Relaxed surfaces of W7Mo (Im-3m)

Miller indices refer to the conventional cell with roughly a = 6.4 Å. A slab's termination, or an adsorbate's site, needn't be the most stable one. Unless it was free, the lattice is the bulk crystal's, which may come from another functional.

A (110) slab with H2O added as an adsorbate (H2Mo4OW28), relaxed in RPBE with the first 16 atoms held:
35
Lattice="3.6894 5.2176 0 -7.3788 5.2176 0 0 0 21.5179" pbc="T T F"
W 0 0 6.206
Mo -3.689 2.609 6.19
W -0.922 2.609 6.208
Mo 1.845 2.609 6.19
W -4.612 5.218 6.208
W -1.845 5.218 6.206
W 0.922 5.218 6.208
W -2.767 7.826 6.208
W -1.845 1.304 8.379
W 0.922 1.304 8.379
W -5.534 3.913 8.379
W -2.767 3.913 8.379
W 0 3.913 8.379
W 2.767 3.913 8.379
W -3.689 6.522 8.379
W -0.922 6.522 8.379
W -3.686 2.61 10.638
W 1.844 2.61 10.65
Mo -1.845 5.215 10.639
Mo 3.688 5.217 10.647
W -2.768 7.825 10.644
W -0.911 2.6 10.659
W -4.624 5.226 10.655
W 0.923 5.216 10.651
W -2.768 3.917 12.822
W 0.002 3.927 12.823
W -3.674 6.531 12.815
W -0.922 6.523 12.824
W 1.833 6.521 12.822
W -4.607 9.133 12.824
W -1.844 9.115 12.813
W 0.919 1.308 12.927
O -6.424 6.53 15.299
H -6.316 5.581 15.513
H -5.553 6.94 15.477

A (110) slab with H2O added as an adsorbate (H2Mo4OW28), relaxed in RPBE with the first 16 atoms held:
35
Lattice="3.6894 5.2176 0 -7.3788 5.2176 0 0 0 21.5179" pbc="T T F"
W -1.848 1.307 6.194
W 0.922 1.304 6.203
W -5.531 3.911 6.194
W -2.767 3.914 6.203
W 0.003 3.911 6.194
W 2.767 3.914 6.203
W -3.693 6.524 6.194
W -0.923 6.521 6.203
Mo 0 0 8.379
W -3.689 2.609 8.379
W -0.922 2.609 8.379
W 1.845 2.609 8.379
W -4.612 5.218 8.379
Mo -1.845 5.218 8.379
W 0.922 5.218 8.379
W -2.767 7.826 8.379
W -1.848 1.307 10.647
W 0.921 1.304 10.649
W -5.531 3.91 10.641
W -2.764 3.915 10.645
W -0.924 6.519 10.644
W 0.013 3.905 10.654
W 2.767 3.916 10.651
W -3.703 6.531 10.651
Mo -3.689 2.61 12.849
W -0.932 2.609 12.808
W -7.376 5.219 12.821
W -4.613 5.205 12.799
W -1.848 5.22 12.824
W 0.923 5.228 12.807
W -2.753 7.83 12.801
Mo 1.838 2.612 12.94
O -5.475 7.837 15.352
H -5.076 6.966 15.543
H -4.756 8.481 15.504

A (110) slab with H2O added as an adsorbate (H2Mo4OW28), relaxed in RPBE with the first 16 atoms held:
35
Lattice="3.6894 5.2176 0 -7.3788 5.2176 0 0 0 21.5179" pbc="T T F"
W -1.848 1.307 6.194
W 0.922 1.304 6.203
W -5.531 3.911 6.194
W -2.767 3.914 6.203
W 0.003 3.911 6.194
W 2.767 3.914 6.203
W -3.693 6.524 6.194
W -0.923 6.521 6.203
Mo 0 0 8.379
W -3.689 2.609 8.379
W -0.922 2.609 8.379
W 1.845 2.609 8.379
W -4.612 5.218 8.379
Mo -1.845 5.218 8.379
W 0.922 5.218 8.379
W -2.767 7.826 8.379
W -1.848 1.307 10.646
W -5.528 3.913 10.637
W 0.001 3.912 10.649
W 2.767 3.914 10.644
W -3.693 6.522 10.636
W 0.911 1.312 10.656
W -2.756 3.906 10.661
W -0.922 6.521 10.651
W -4.615 5.221 12.818
W -1.843 5.232 12.811
W 0.926 5.219 12.818
Mo -5.514 7.832 12.821
W -2.767 7.829 12.818
Mo -0.014 7.826 12.833
W -3.692 10.422 12.804
W -0.928 2.611 12.916
O -0.88 2.631 15.292
H -0.529 1.742 15.502
H -0.14 3.25 15.456

A (110) slab with NH3 added as an adsorbate (H3Mo4NW28), relaxed in RPBE with the first 16 atoms held:
36
Lattice="3.6894 5.2176 0 -7.3788 5.2176 0 0 0 21.5179" pbc="T T F"
W 0 0 6.206
Mo -3.689 2.609 6.19
W -0.922 2.609 6.208
Mo 1.845 2.609 6.19
W -4.612 5.218 6.208
W -1.845 5.218 6.206
W 0.922 5.218 6.208
W -2.767 7.826 6.208
W -1.845 1.304 8.379
W 0.922 1.304 8.379
W -5.534 3.913 8.379
W -2.767 3.913 8.379
W 0 3.913 8.379
W 2.767 3.913 8.379
W -3.689 6.522 8.379
W -0.922 6.522 8.379
W -3.688 2.612 10.637
W 1.846 2.611 10.647
Mo -1.847 5.215 10.638
W 0.92 5.217 10.646
Mo 3.687 5.215 10.645
W -2.767 7.825 10.646
W -0.908 2.597 10.66
W -4.628 5.227 10.66
W -2.767 3.916 12.826
W 0.002 3.929 12.817
W 2.769 3.918 12.817
W -3.675 6.531 12.816
W -0.923 6.522 12.828
W 1.829 6.519 12.817
W -1.843 9.115 12.816
W -6.454 6.523 12.967
N -6.433 6.516 15.29
H -5.635 5.974 15.629
H 0.088 0.878 15.653
H 1.025 2.252 15.651

A (110) slab with NH3 added as an adsorbate (H3Mo4NW28), relaxed in RPBE with the first 16 atoms held:
36
Lattice="3.6894 5.2176 0 -7.3788 5.2176 0 0 0 21.5179" pbc="T T F"
W -1.848 1.307 6.194
W 0.922 1.304 6.203
W -5.531 3.911 6.194
W -2.767 3.914 6.203
W 0.003 3.911 6.194
W 2.767 3.914 6.203
W -3.693 6.524 6.194
W -0.923 6.521 6.203
Mo 0 0 8.379
W -3.689 2.609 8.379
W -0.922 2.609 8.379
W 1.845 2.609 8.379
W -4.612 5.218 8.379
Mo -1.845 5.218 8.379
W 0.922 5.218 8.379
W -2.767 7.826 8.379
W -5.53 3.914 10.636
W 0.004 3.913 10.645
W 2.768 3.914 10.647
W -3.694 6.521 10.636
W -0.924 6.522 10.647
W 1.841 6.523 10.645
W 0.908 1.314 10.661
W -2.753 3.904 10.661
W -4.613 5.219 12.821
W -1.844 5.233 12.807
W 0.922 5.219 12.814
Mo -5.516 7.833 12.822
W -2.767 7.827 12.823
Mo -0.019 7.823 12.823
W -3.691 10.42 12.806
W -0.921 2.609 12.956
N -0.905 2.597 15.283
H -0.137 2.012 15.623
H -1.782 2.218 15.648
H -0.777 3.543 15.648
